Relaxed point defects in SrIr2As2 (P3221)

Each is one defect in a periodic cell, named by the atoms that it adds and removes. Nearby atoms may have rearranged, and its site needn't be the most stable one. Unless it was free, the lattice is the bulk crystal's, which may come from another functional.

One Sr vacancy (As24Ir24Sr11), relaxed in r2SCAN+rVV10:
59
Lattice="-6.9577 0 7.3206 -13.9155 0 0 -13.9155 -12.0512 14.6413" pbc="T T T"
Ir -13.009 0 1.22
Ir -6.021 0 1.22
Sr -2.732 0 1.22
As -11.83 -0.704 3.263
As -4.94 -0.707 3.339
Ir -14.284 -0.774 3.668
Ir -7.329 -0.774 3.67
Ir -10.269 -0.021 4.9
As -15.496 -1.306 5.83
As -8.486 -1.344 5.798
Sr -12.527 -2.381 6.079
Sr -19.422 -2.347 6.12
Ir -15.714 -3.128 7.31
Ir -8.74 -3.118 7.338
As -17.771 -3.967 8.226
As -10.825 -3.958 8.206
Sr -20.198 -6.026 8.541
Ir -16.535 -6.026 8.541
Sr -13.227 -6.026 8.541
Ir -9.585 -6.026 8.541
As -14.353 -1.959 8.838
As -21.223 -2.044 8.863
Ir -12.285 -2.881 9.727
Ir -19.204 -2.924 9.781
As -22.434 -6.728 10.673
As -15.47 -6.724 10.664
Ir -17.869 -6.804 10.986
Ir -10.921 -6.759 10.977
Sr -22.976 -3.592 10.991
Sr -16.026 -3.577 10.969
As -19.015 -4.695 11.306
As -12.074 -4.644 11.285
Ir -20.782 -6.036 12.213
Ir -13.824 -6.015 12.189
As -25.972 -7.357 13.096
As -19.032 -7.407 13.117
Sr -22.983 -8.474 13.434
Sr -16.019 -8.459 13.412
Ir -17.879 -5.292 13.425
Ir -24.827 -5.247 13.416
As -22.428 -5.328 13.738
As -15.476 -5.323 13.729
As -25.746 -11.347 13.818
Ir -26.162 -9.127 14.621
Ir -19.242 -9.17 14.675
As -28.18 -10.007 15.54
As -21.31 -10.092 15.564
As -24.729 -8.084 16.176
As -17.783 -8.093 16.196
Ir -29.613 -8.933 17.064
Ir -22.671 -8.923 17.092
Sr -26.38 -9.704 18.282
Sr -19.485 -9.67 18.323
As -29.359 -10.708 18.604
As -22.454 -10.745 18.572
Ir -31.142 -12.03 19.502
Ir -28.202 -11.277 20.732
Ir -21.242 -11.277 20.734
As -25.813 -11.344 21.063
